Relaxed structures from a DFT study of As on N's site at the threading mixed (a+c) dislocation in GaN (P63mc)

They can include metastable forms and reference structures, such as a clean host or a free molecule. Learned potentials proposed many of the starting structures, and made any amorphous part.

The defect in the dipole's cell (AsGa336N335), relaxed in r2SCAN:
672
Lattice="19.2073 -19.3712 2.4399 18.9034 19.3712 -3.2153 0 0 10.3674" pbc="T T T"
N 21.722 9.215 -1.768
N 16.986 11.982 -1.819
N 23.354 11.996 -1.784
N 20.195 11.98 -1.734
N 15.526 14.827 -1.737
N 18.769 14.762 -1.619
N 21.949 14.762 -1.616
Ga 28.042 7.454 -1.525
Ga 13.698 10.142 -1.499
Ga 15.305 7.276 -1.354
Ga 26.457 10.166 -1.377
N 20.646 17.537 -1.409
N 17.465 17.569 -1.411
Ga 26.61 4.728 -1.151
Ga 24.912 7.431 -1.211
Ga 16.915 10.106 -1.238
Ga 23.309 10.161 -1.175
Ga 15.377 12.934 -1.245
Ga 24.952 12.918 -1.179
Ga 18.554 7.343 -1.127
Ga 21.759 7.39 -1.084
Ga 20.13 10.13 -1.13
Ga 18.604 12.893 -1.09
Ga 21.796 12.908 -1.07
Ga 23.496 4.658 -0.954
Ga 17.197 15.695 -0.959
Ga 20.326 4.613 -0.917
Ga 20.393 15.673 -0.911
Ga 28.585 2.1 -0.827
Ga 22.276 1.874 -0.654
Ga 25.428 1.937 -0.73
Ga 19.096 18.45 -0.69
Ga 35.348 0.965 -0.621
Ga 32.213 1.243 -0.628
Ga 19.122 1.824 -0.634
Ga 30.298 -0.499 -0.541
Ga 24.174 -0.874 -0.365
Ga 27.298 -0.767 -0.409
N 32.565 4.775 -0.403
N 7.086 4.648 -0.267
Ga 12.844 0.538 -0.124
Ga 34.168 3.776 -0.13
N 10.359 4.578 -0.094
Ga 9.883 0.843 0.04
N 8.868 7.407 -0.042
Ga 3.578 0.922 0.064
Ga 6.738 0.916 0.051
N 10.539 10.228 0.143
N 31.344 -4.393 0.24
Ga 29.433 -3.547 0.195
N 29.547 4.812 0.235
Ga 16.777 -3.801 0.306
Ga 5.449 3.7 0.274
Ga 8.657 3.667 0.345
N 12.125 7.318 0.252
N 13.73 4.397 0.428
N 27.979 7.479 0.414
Ga 7.214 6.476 0.467
N 13.751 10.135 0.47
Ga 11.929 3.573 0.574
N 15.339 7.26 0.616
N 26.411 10.189 0.567
N 12.201 -4.773 0.721
Ga 31.18 4.086 0.679
Ga 10.43 6.414 0.663
N 24.888 7.427 0.734
N 16.936 10.107 0.726
N 15.418 12.954 0.725
Ga 15.393 -6.591 0.824
Ga 31.307 -6.293 0.816
N 26.579 4.707 0.789
N 18.569 7.323 0.835
N 20.127 10.132 0.826
N 23.285 10.171 0.774
N 24.907 12.951 0.769
N 10.646 -7.437 0.877
N 17.121 4.495 0.93
Ga 29.606 6.614 0.861
N 21.757 7.378 0.869
Ga 12.091 9.196 0.912
N 18.605 12.913 0.868
N 21.771 12.931 0.882
N 33.473 -1.661 1.019
N 20.349 4.581 1.042
N 23.502 4.636 0.995
Ga 13.678 6.28 1.047
Ga 28.022 9.28 1.049
N 17.218 15.732 0.997
N 20.37 15.709 1.042
N 28.627 2.032 1.121
N 7.559 -7.385 1.234
Ga 13.842 -4.062 1.18
N 25.447 1.909 1.225
Ga 15.307 9.14 1.229
Ga 13.775 11.972 1.165
Ga 12.278 -6.585 1.328
N 9.231 -4.665 1.267
Ga 33.148 -3.544 1.297
N 35.365 1.018 1.338
N 32.244 1.333 1.312
N 15.994 1.639 1.347
N 19.146 1.78 1.324
N 22.3 1.843 1.302
Ga 26.5 6.547 1.296
Ga 24.885 9.255 1.337
N 19.063 18.495 1.263
N 30.273 -0.487 1.382
Ga 28.184 3.86 1.372
Ga 16.962 6.385 1.419
Ga 18.53 9.188 1.427
Ga 16.98 11.962 1.401
Ga 10.696 -9.24 1.489
N 6.175 -4.605 1.503
N 27.259 -0.77 1.526
Ga 23.368 6.49 1.51
Ga 21.728 9.225 1.463
Ga 20.186 11.971 1.494
Ga 23.358 11.993 1.45
Ga 15.585 14.792 1.489
N 11.199 -1.985 1.563
N 21.04 -0.959 1.638
N 24.178 -0.904 1.588
Ga 15.581 3.513 1.581
Ga 20.192 6.448 1.552
Ga 18.768 14.742 1.603
Ga 21.938 14.748 1.614
N 8.064 -1.847 1.69
N 14.75 -1.366 1.698
N 17.877 -1.055 1.711
Ga 18.797 3.65 1.739
Ga 25.115 3.761 1.654
Ga 9.171 -6.503 1.777
Ga 10.834 -3.823 1.849
N 4.908 -1.828 1.773
Ga 35.14 -0.865 1.767
N 12.824 0.57 1.805
Ga 21.981 3.706 1.754
N 34.142 3.862 1.803
Ga 17.454 17.537 1.815
Ga 20.624 17.516 1.819
N 22.966 -3.704 1.909
N 26.099 -3.644 1.902
Ga 32.085 -0.589 1.878
Ga 27.104 1.098 1.934
N 19.838 -3.749 2
N 3.603 0.946 2.019
N 6.762 0.943 2.005
N 9.896 0.885 1.991
Ga 23.932 0.97 2.01
Ga 30.358 1.507 1.986
N 23.074 -14.723 2.132
Ga 7.778 -3.706 2.14
N 29.212 -3.42 2.073
Ga 17.649 0.832 2.095
Ga 20.778 0.915 2.059
Ga 33.856 2.006 2.117
N 19.903 -14.724 2.194
N 21.608 -6.491 2.173
N 24.801 -6.458 2.154
N 16.752 -3.883 2.242
Ga 28.921 -1.55 2.193
Ga 14.644 0.577 2.247
N 5.475 3.724 2.232
N 21.63 -11.983 2.27
N 24.83 -11.967 2.26
N 23.265 -9.229 2.256
N 26.487 -9.196 2.33
N 28.051 -6.403 2.306
Ga 4.651 -3.688 2.268
Ga 22.666 -1.832 2.349
Ga 25.808 -1.761 2.31
N 8.688 3.703 2.307
N 16.784 -14.663 2.379
N 18.474 -11.974 2.427
N 20.088 -9.252 2.351
N 18.463 -6.543 2.36
Ga 19.522 -1.883 2.422
Ga 12.872 -1.4 2.404
Ga 9.708 -1.001 2.39
N 7.237 6.495 2.427
Ga 19.62 -18.452 2.539
Ga 16.372 -2.038 2.524
Ga 3.36 -0.92 2.505
Ga 6.529 -0.927 2.462
N 11.96 3.598 2.531
N 31.058 3.772 2.493
N 16.934 -9.262 2.609
Ga 24.581 -4.581 2.624
Ga 27.752 -4.492 2.63
N 10.464 6.43 2.63
Ga 21.48 -15.684 2.732
N 15.334 -11.942 2.74
Ga 21.446 -4.626 2.666
Ga 11.56 1.701 2.722
Ga 2.053 1.847 2.744
Ga 8.387 1.821 2.736
Ga 5.219 1.854 2.723
Ga 18.339 -15.681 2.839
Ga 23.224 -7.375 2.83
N 15.335 -6.563 2.762
N 31.42 -6.322 2.805
Ga 18.364 -4.689 2.844
Ga 32.672 4.679 2.847
N 29.544 6.552 2.798
Ga 20.062 -12.923 2.941
Ga 23.224 -12.907 2.858
Ga 21.692 -10.157 2.934
Ga 24.872 -10.124 2.915
Ga 20.077 -7.416 2.939
Ga 26.436 -7.323 2.897
N 12.126 9.186 2.884
N 13.787 -9.242 3
N 13.722 -3.778 2.997
Ga 7.103 4.62 2.954
N 13.737 6.287 3.025
N 27.974 9.25 2.989
Ga 18.548 -10.169 3.111
Ga 28.092 -10.1 3.058
Ga 10.36 4.532 3.118
N 13.822 11.938 3.128
Ga 16.938 -12.892 3.17
N 12.205 -11.894 3.182
Ga 16.961 -7.447 3.225
Ga 29.703 -7.244 3.194
N 33.268 -3.514 3.249
N 26.445 6.503 3.238
Ga 8.854 7.388 3.173
N 15.352 9.12 3.198
N 12.216 -6.527 3.267
Ga 15.307 -4.726 3.321
N 28.086 3.769 3.31
N 24.859 9.239 3.283
Ga 10.501 10.205 3.346
Ga 15.411 -10.15 3.437
N 10.64 -9.205 3.43
N 16.994 6.359 3.383
N 18.551 9.178 3.387
N 21.726 9.213 3.415
N 17.015 11.963 3.363
N 20.207 11.974 3.45
N 23.358 11.995 3.399
N 15.533 3.515 3.525
Ga 29.693 4.759 3.478
N 20.187 6.422 3.508
N 23.337 6.458 3.46
Ga 12.081 7.288 3.461
N 15.668 14.811 3.45
Ga 13.83 -12.808 3.577
N 25.052 3.71 3.6
N 18.815 14.756 3.562
N 21.966 14.761 3.566
Ga 13.838 -7.448 3.662
N 9.111 -6.461 3.72
Ga 31.829 -4.664 3.723
N 35.121 -0.821 3.722
N 18.762 3.616 3.698
N 21.935 3.662 3.708
Ga 13.759 4.409 3.661
Ga 28.042 7.457 3.659
Ga 13.728 10.086 3.696
N 10.738 -3.738 3.783
N 32.071 -0.581 3.819
Ga 15.315 7.256 3.832
Ga 26.458 10.167 3.807
N 20.654 17.538 3.775
N 17.481 17.568 3.775
Ga 12.268 -10.108 3.857
N 27.041 1.05 3.894
N 30.295 1.406 3.925
Ga 16.925 10.093 3.946
Ga 15.41 12.919 3.928
Ga 12.35 -4.728 3.968
N 17.602 0.788 4.044
N 20.727 0.864 4.012
N 23.874 0.917 3.967
Ga 26.609 4.734 4.031
Ga 24.913 7.433 3.972
Ga 23.311 10.161 4.009
Ga 24.955 12.919 4.005
Ga 10.713 -7.416 4.122
N 7.713 -3.655 4.084
N 28.858 -1.54 4.141
N 33.856 2.086 4.065
Ga 17.083 4.542 4.146
Ga 18.558 7.338 4.058
Ga 21.76 7.39 4.1
Ga 20.135 10.126 4.054
Ga 18.62 12.89 4.092
Ga 21.802 12.907 4.112
N 4.604 -3.647 4.218
N 14.607 0.548 4.179
Ga 23.494 4.662 4.23
Ga 17.255 15.688 4.235
N 22.615 -1.885 4.303
N 25.764 -1.815 4.271
Ga 33.474 -1.724 4.265
N 12.818 -1.326 4.339
N 9.65 -0.948 4.349
Ga 20.326 4.612 4.267
Ga 20.414 15.673 4.274
N 19.471 -1.94 4.376
N 6.473 -0.879 4.417
Ga 28.58 2.123 4.353
N 19.64 -18.423 4.494
Ga 7.586 -7.384 4.476
Ga 9.262 -4.691 4.511
N 16.37 -2.118 4.474
N 3.314 -0.878 4.459
Ga 22.271 1.877 4.531
Ga 25.413 1.957 4.454
Ga 19.104 18.452 4.494
N 21.394 -4.67 4.617
N 24.552 -4.622 4.584
N 27.724 -4.539 4.602
Ga 30.285 -0.435 4.646
Ga 35.35 0.97 4.563
Ga 32.217 1.265 4.56
Ga 15.973 1.714 4.571
Ga 19.121 1.824 4.551
N 21.498 -15.66 4.685
Ga 6.171 -4.621 4.74
N 11.499 1.786 4.68
N 2.008 1.889 4.697
N 5.177 1.895 4.677
N 8.349 1.87 4.692
N 18.345 -15.648 4.788
N 23.234 -12.89 4.812
N 23.204 -7.392 4.785
N 18.286 -4.748 4.787
Ga 11.147 -2.073 4.797
Ga 24.155 -0.866 4.82
Ga 27.237 -0.699 4.771
N 32.571 4.781 4.784
N 20.055 -12.906 4.89
N 21.679 -10.155 4.885
N 24.881 -10.118 4.873
N 20.032 -7.437 4.885
N 26.45 -7.33 4.861
Ga 29.129 -3.293 4.856
Ga 8.034 -1.881 4.917
Ga 14.722 -1.285 4.936
Ga 17.858 -0.994 4.934
Ga 21.017 -0.919 4.867
N 7.085 4.644 4.916
N 28.119 -10.1 5.024
Ga 4.882 -1.85 5.001
N 16.91 -12.867 5.111
N 18.513 -10.168 5.055
Ga 22.944 -3.67 5.142
Ga 26.084 -3.606 5.143
Ga 12.844 0.537 5.059
Ga 34.17 3.778 5.056
N 10.359 4.575 5.089
N 8.866 7.397 5.14
N 16.892 -7.478 5.167
N 29.756 -7.253 5.172
Ga 19.825 -3.71 5.236
Ga 9.883 0.843 5.223
Ga 3.579 0.922 5.248
Ga 6.739 0.915 5.234
Ga 18.1 -17.512 5.251
N 15.189 -4.818 5.257
N 10.534 10.202 5.32
Ga 19.954 -14.76 5.429
Ga 23.108 -14.75 5.36
N 15.356 -10.166 5.377
Ga 21.607 -6.465 5.404
Ga 24.784 -6.431 5.376
N 29.545 4.818 5.417
N 12.126 7.31 5.436
N 13.763 -12.847 5.517
Ga 21.659 -11.994 5.503
Ga 24.839 -11.975 5.485
Ga 23.27 -9.218 5.486
Ga 26.475 -9.184 5.547
Ga 28.032 -6.347 5.537
N 31.935 -4.661 5.542
Ga 16.774 -3.8 5.49
Ga 5.449 3.698 5.457
Ga 8.658 3.666 5.529
Ga 16.857 -14.714 5.619
Ga 20.114 -9.244 5.588
N 13.763 -7.483 5.601
Ga 18.484 -6.515 5.6
N 13.733 4.393 5.614
N 27.978 7.481 5.599
Ga 18.525 -11.993 5.666
Ga 7.212 6.471 5.65
N 13.759 10.116 5.668
N 12.205 -10.136 5.795
Ga 11.93 3.571 5.758
Ga 10.429 6.41 5.847
N 15.343 7.253 5.803
N 26.41 10.19 5.751
Ga 16.981 -9.273 5.851
N 12.201 -4.772 5.905
Ga 31.18 4.095 5.854
N 24.887 7.428 5.917
N 16.939 10.1 5.911
N 15.421 12.935 5.9
Ga 15.4 -11.978 5.981
Ga 15.394 -6.59 6.007
N 26.576 4.71 5.972
Ga 29.606 6.618 6.045
N 18.572 7.32 6.02
N 20.129 10.131 6.01
N 23.286 10.171 5.958
N 24.907 12.951 5.953
N 10.647 -7.436 6.06
Ga 31.42 -6.406 6.068
N 17.122 4.492 6.116
N 21.758 7.378 6.053
Ga 12.092 9.189 6.095
N 18.606 12.91 6.052
N 21.771 12.93 6.066
Ga 13.845 -9.272 6.244
N 33.487 -1.691 6.223
N 20.35 4.579 6.226
N 23.503 4.635 6.18
Ga 13.679 6.277 6.23
Ga 28.022 9.281 6.233
N 17.217 15.722 6.195
N 20.37 15.708 6.229
N 28.626 2.047 6.3
Ga 13.766 11.976 6.344
Ga 12.275 -11.932 6.425
N 7.561 -7.384 6.418
Ga 13.841 -4.061 6.364
N 25.45 1.906 6.411
Ga 15.308 9.136 6.416
N 19.064 18.494 6.448
Ga 12.279 -6.584 6.511
N 9.233 -4.665 6.451
Ga 33.279 -3.613 6.507
N 35.377 1.015 6.52
N 32.27 1.341 6.495
N 15.995 1.639 6.532
N 19.148 1.779 6.509
N 22.303 1.84 6.487
Ga 26.498 6.549 6.48
Ga 24.885 9.256 6.521
N 30.267 -0.389 6.56
Ga 28.179 3.867 6.557
Ga 16.963 6.382 6.603
Ga 18.531 9.186 6.611
Ga 21.729 9.225 6.647
Ga 16.978 11.958 6.58
Ga 23.358 11.994 6.634
Ga 10.697 -9.238 6.672
N 6.181 -4.605 6.686
N 11.2 -1.984 6.747
N 27.281 -0.777 6.715
Ga 20.193 6.446 6.736
Ga 23.369 6.489 6.695
Ga 20.186 11.97 6.677
Ga 15.572 14.77 6.664
N 21.046 -0.961 6.823
N 24.193 -0.912 6.774
Ga 15.579 3.512 6.764
Ga 25.116 3.76 6.841
Ga 18.767 14.737 6.789
Ga 21.938 14.747 6.799
N 8.066 -1.846 6.873
N 14.75 -1.366 6.882
N 17.879 -1.056 6.895
Ga 35.15 -0.87 6.947
Ga 18.797 3.649 6.924
Ga 21.982 3.703 6.939
Ga 9.172 -6.502 6.961
Ga 10.835 -3.822 7.033
N 4.912 -1.828 6.956
Ga 32.084 -0.59 7.045
N 12.824 0.57 6.989
N 34.146 3.861 6.99
Ga 17.455 17.533 6.997
Ga 20.624 17.515 7.002
N 22.979 -3.706 7.096
N 26.152 -3.667 7.107
As 29.809 -3.641 7.105
Ga 27.114 1.107 7.126
N 18.057 -17.46 7.204
N 19.842 -3.749 7.185
N 3.606 0.946 7.203
N 6.764 0.944 7.188
N 9.898 0.886 7.174
Ga 20.781 0.914 7.244
Ga 23.938 0.965 7.196
Ga 30.383 1.558 7.184
N 23.073 -14.726 7.314
N 24.795 -6.466 7.334
Ga 7.781 -3.705 7.323
Ga 17.65 0.831 7.279
Ga 33.873 2.003 7.305
N 19.903 -14.724 7.378
N 24.826 -11.975 7.442
N 23.262 -9.231 7.441
N 21.607 -6.491 7.356
N 16.754 -3.883 7.426
Ga 28.961 -1.463 7.44
Ga 14.645 0.577 7.431
N 5.475 3.724 7.415
N 21.629 -11.984 7.454
N 20.088 -9.252 7.535
N 26.477 -9.221 7.508
N 18.463 -6.542 7.543
N 28.021 -6.453 7.505
Ga 4.659 -3.688 7.452
Ga 22.675 -1.833 7.536
Ga 25.828 -1.773 7.504
N 8.689 3.704 7.491
N 16.785 -14.662 7.562
N 18.474 -11.974 7.61
Ga 19.526 -1.883 7.606
Ga 12.873 -1.4 7.588
Ga 9.709 -1 7.574
Ga 6.531 -0.926 7.645
N 7.236 6.494 7.611
Ga 19.621 -18.451 7.722
Ga 16.374 -2.038 7.708
Ga 3.365 -0.919 7.689
N 11.961 3.6 7.715
N 31.051 3.754 7.669
N 16.934 -9.261 7.793
Ga 24.599 -4.588 7.811
N 10.465 6.433 7.814
Ga 21.48 -15.685 7.915
N 15.336 -11.94 7.923
N 15.335 -6.563 7.946
Ga 21.453 -4.626 7.852
Ga 27.778 -4.557 7.945
Ga 11.561 1.702 7.907
Ga 2.056 1.848 7.929
Ga 8.388 1.822 7.92
Ga 5.22 1.855 7.907
Ga 18.34 -15.68 8.023
Ga 23.221 -12.911 8.042
Ga 23.219 -7.376 8.014
N 31.43 -6.407 8.031
Ga 18.367 -4.689 8.028
Ga 32.668 4.668 8.029
N 29.544 6.545 7.983
Ga 20.061 -12.923 8.125
Ga 21.69 -10.158 8.118
Ga 24.865 -10.136 8.099
Ga 20.076 -7.416 8.122
Ga 26.412 -7.358 8.076
Ga 7.103 4.619 8.138
N 12.121 9.196 8.069
Ga 28.087 -10.113 8.24
N 13.788 -9.241 8.184
N 13.722 -3.777 8.182
N 13.735 6.294 8.208
N 27.973 9.248 8.173
Ga 18.548 -10.169 8.295
Ga 10.361 4.534 8.302
N 13.749 12.047 8.314
Ga 16.938 -12.891 8.354
N 12.207 -11.892 8.366
Ga 16.961 -7.446 8.408
Ga 29.697 -7.283 8.375
N 26.445 6.499 8.423
Ga 8.852 7.386 8.357
N 15.327 9.155 8.385
N 12.216 -6.526 8.45
Ga 15.308 -4.726 8.504
N 33.276 -3.563 8.475
N 28.085 3.757 8.498
N 24.858 9.238 8.467
Ga 10.495 10.201 8.536
Ga 15.412 -10.148 8.621
N 10.64 -9.204 8.613
N 16.985 6.371 8.568
N 23.337 6.456 8.644
Ga 12.082 7.295 8.645
N 18.542 9.187 8.571
Ga 31.628 -4.546 8.708
N 15.532 3.518 8.707
Ga 29.689 4.75 8.665
N 20.183 6.425 8.692
Ga 13.831 -12.804 8.762
Ga 13.838 -7.448 8.846
N 25.055 3.7 8.786
Ga 13.759 4.414 8.845
N 9.111 -6.46 8.904
N 35.126 -0.824 8.902
N 18.76 3.619 8.882
N 21.936 3.661 8.892
Ga 12.268 -10.106 9.041
N 10.738 -3.737 8.967
N 32.08 -0.594 8.983
N 27.059 1.014 9.081
N 30.298 1.379 9.122
Ga 12.35 -4.728 9.151
N 17.604 0.789 9.228
N 20.73 0.864 9.196
N 23.88 0.91 9.151
Ga 10.713 -7.416 9.306
N 7.713 -3.654 9.268
N 33.851 2.08 9.254
Ga 17.079 4.548 9.328
N 4.604 -3.647 9.402
N 28.918 -1.695 9.408
Ga 33.481 -1.742 9.42
N 14.607 0.548 9.363
N 22.626 -1.887 9.489
N 25.783 -1.83 9.452
N 12.818 -1.326 9.523
N 9.65 -0.947 9.533
N 19.476 -1.94 9.56
N 3.314 -0.877 9.643
N 6.474 -0.878 9.601
N 19.647 -18.421 9.678
Ga 7.586 -7.383 9.66
Ga 9.262 -4.69 9.695
N 16.372 -2.118 9.658
N 21.407 -4.668 9.801
N 24.589 -4.623 9.766
Ga 15.974 1.715 9.754
N 21.499 -15.66 9.868
Ga 6.171 -4.62 9.924
N 27.855 -4.556 9.906
N 11.499 1.787 9.864
N 2.007 1.889 9.882
N 5.177 1.896 9.861
N 8.349 1.871 9.876
N 18.346 -15.648 9.972
N 23.233 -12.891 9.996
N 23.203 -7.391 9.969
N 26.428 -7.351 10.041
N 18.291 -4.748 9.971
Ga 11.147 -2.072 9.981
N 20.055 -12.905 10.074
N 21.677 -10.155 10.069
N 24.876 -10.125 10.057
N 20.032 -7.436 10.069
Ga 8.034 -1.88 10.101
Ga 14.723 -1.285 10.12
Ga 17.86 -0.994 10.117
Ga 21.024 -0.921 10.05
N 18.513 -10.168 10.239
N 28.113 -10.105 10.208
Ga 4.882 -1.85 10.185
N 16.909 -12.867 10.295
N 29.725 -7.28 10.35
Ga 22.966 -3.673 10.323
Ga 26.145 -3.611 10.326
Ga 18.106 -17.513 10.435
N 16.892 -7.478 10.351
N 15.19 -4.818 10.44
Ga 19.832 -3.71 10.418
Ga 23.108 -14.751 10.545
Ga 19.955 -14.759 10.613
N 15.354 -10.169 10.562
Ga 21.607 -6.464 10.589
Ga 24.782 -6.43 10.562
N 13.76 -12.855 10.702
Ga 21.658 -11.994 10.687
Ga 24.837 -11.978 10.67
Ga 23.268 -9.218 10.67
Ga 26.467 -9.195 10.735
Ga 28.01 -6.395 10.711
Ga 16.86 -14.713 10.804
Ga 18.524 -11.992 10.85
Ga 20.113 -9.243 10.772
N 13.763 -7.484 10.785
Ga 18.484 -6.515 10.784
N 12.204 -10.139 10.979
Ga 16.98 -9.274 11.035
Ga 15.397 -11.982 11.165
Ga 13.844 -9.274 11.428
Ga 12.274 -11.936 11.61
N 18.056 -17.462 12.388
